Relaxed structures from a DFT study of N on O's site in amorphous Ga-Zn oxide (Ga:Zn = 1:1)

They can include metastable forms and reference structures, such as a clean host or a free molecule. Learned potentials proposed many of the starting structures, and made any amorphous part.

A periodic cell (Ga36NO89Zn36, charge -1), relaxed in HSE06:
162
Lattice="12.6629 0 0 0 12.6629 0 0 0 12.6629" pbc="T T T"
Ga 1.296 5.186 0.084
Zn 4.141 6.506 0.084
O 12.019 12.037 0.056
O 0.949 6.989 0.192
O 6.548 1.514 0.333
Ga 0.56 10.661 0.32
O 9.284 0.794 0.373
Ga 3.626 9.935 0.448
Zn 7.627 12.457 0.365
Zn 2.302 0.45 0.496
O 3.461 1.948 0.516
O 2.297 11.17 0.499
Ga 10.861 0.389 1.144
Ga 12.305 7.892 1.094
O 11.87 1.948 1.243
O 8.096 3.652 1.302
O 0.435 4.162 1.395
O 8.841 6.346 1.407
Ga 6.968 6.374 1.523
Ga 7.723 9.515 1.542
Ga 9.58 4.581 1.613
O 0.386 9.477 1.707
O 7.097 11.207 1.718
O 6.546 8.169 2.015
O 4.157 6.555 2.059
O 3.772 9.365 2.146
O 1.329 0.513 2.215
Zn 6.777 2.618 2.207
N 5.135 3.527 2.228
Ga 3.833 2.299 2.313
O 11.584 6.893 2.395
Ga 0.617 2.269 2.474
O 9.327 9.2 2.498
O 10.469 12.203 2.723
O 4.268 0.489 2.837
Ga 4.882 8.064 2.816
Zn 12.309 5.168 2.983
Zn 9.817 7.31 3.029
Zn 1.888 9.371 2.964
O 2.28 2.921 3.079
O 10.576 4.248 3.061
Ga 4.649 5.04 3.087
Zn 6.049 12.249 3.09
O 6.458 5.745 3.179
Ga 2.598 12.641 3.434
O 7.314 1.151 3.52
Ga 10.136 10.523 3.486
Zn 9.079 0.398 3.87
O 2.517 10.876 4.004
O 12.564 2.471 4.199
O 8.932 6.398 4.418
O 1.381 8.115 4.351
Ga 7.549 5.275 4.591
O 4.842 8.303 4.629
O 11.507 10.027 4.596
O 5.969 11.023 4.577
Zn 10.13 3.311 4.705
O 3.745 5.294 4.675
O 8.887 11.25 4.653
Zn 1.6 3.42 4.842
O 8.088 3.54 4.772
O 0.639 5.245 4.784
Zn 4.26 10.27 4.87
Zn 2.305 6.527 5.045
O 2.294 0.635 5.119
Ga 6.974 2.107 5.144
Ga 12.482 8.555 5.152
Zn 12.239 1.019 5.305
O 10.198 1.331 5.324
O 5.269 2.573 5.4
O 11.215 7.266 5.402
Ga 7.461 10.54 5.552
O 7.705 8.691 5.764
Zn 1.798 11.491 5.784
Zn 3.828 1.414 5.946
Ga 6.115 7.713 5.855
Ga 11.981 5.688 6.002
O 6.586 5.934 6.044
Zn 9.26 7.461 5.971
Zn 4.423 4.22 6.153
O 10.781 4.33 6.272
O 7.602 0.91 6.443
O 2.642 3.124 6.444
O 0.088 12.184 6.36
Zn 11.387 10.751 6.47
O 3.251 10.452 6.572
Ga 9.4 0.64 6.866
O 2.479 7.062 6.959
O 12.582 9.182 6.961
O 4.609 0.154 7.171
O 7.133 11.012 7.298
Zn 3.369 8.685 7.387
O 9.983 11.626 7.352
O 5.36 8.207 7.46
Ga 6.36 0.002 7.683
O 9.349 6.582 7.747
Ga 9.821 4.766 7.764
O 12.256 6.157 7.771
O 8.296 3.825 7.876
O 5.073 4.235 7.949
Zn 6.823 5.03 7.857
Zn 0.587 0.151 8.148
O 0.285 2.12 8.116
Ga 1.864 3.032 8.081
Ga 3.737 11.376 8.152
Ga 12.446 7.923 8.282
Zn 6.566 9.551 8.513
O 9.729 1.312 8.603
Ga 2.289 6.333 8.597
O 2.385 12.453 8.804
O 1.64 4.65 8.887
O 6.533 1.293 9.026
Zn 5.143 2.632 8.995
Zn 5.284 6.898 8.971
Zn 8.131 2.356 9.138
O 3.143 9.683 9.086
O 5.364 11.243 9.118
Zn 11.347 2.267 9.224
Zn 10.243 11.913 9.234
Ga 9.38 7.535 9.303
O 3.119 2.528 9.391
O 10.72 4.309 9.397
O 11.065 8.378 9.444
Zn 12.563 5.116 9.599
O 6.866 6 9.64
O 1.034 7.362 9.556
O 8.148 8.824 9.55
O 12.087 12.357 9.578
O 3.692 6.247 9.736
O 5.677 8.504 10.116
Ga 2.822 0.889 10.186
Zn 3.433 4.401 10.463
Ga 4.143 9.295 10.524
O 10.127 10.768 10.762
Ga 5.611 11.912 10.801
O 8.238 3.496 10.879
Ga 9.673 4.659 10.923
O 9.336 6.468 10.862
O 4.465 0.66 11.017
O 5.174 3.434 10.966
Ga 11.349 9.456 10.968
Zn 8.325 10.175 10.995
Zn 6.581 4.73 11.078
Zn 7.01 7.57 11.111
Ga 12.405 0.404 11.195
O 11.505 2.01 11.172
O 7.337 11.786 11.232
Zn 1.497 8.058 11.293
O 1.505 0.816 11.422
O 0.241 4.451 11.412
O 0.455 9.753 11.368
O 4.707 10.587 11.789
O 3.341 8.384 12.006
Ga 4.997 2.073 12.211
O 3.015 5.061 12.243
Zn 8.349 2.387 12.505
Ga 11.949 3.262 12.529
O 6.217 6.211 12.491
O 11.053 8.428 12.498
O 8.02 8.842 12.461
O 10.412 4.343 12.598
Zn 9.447 7.464 12.582
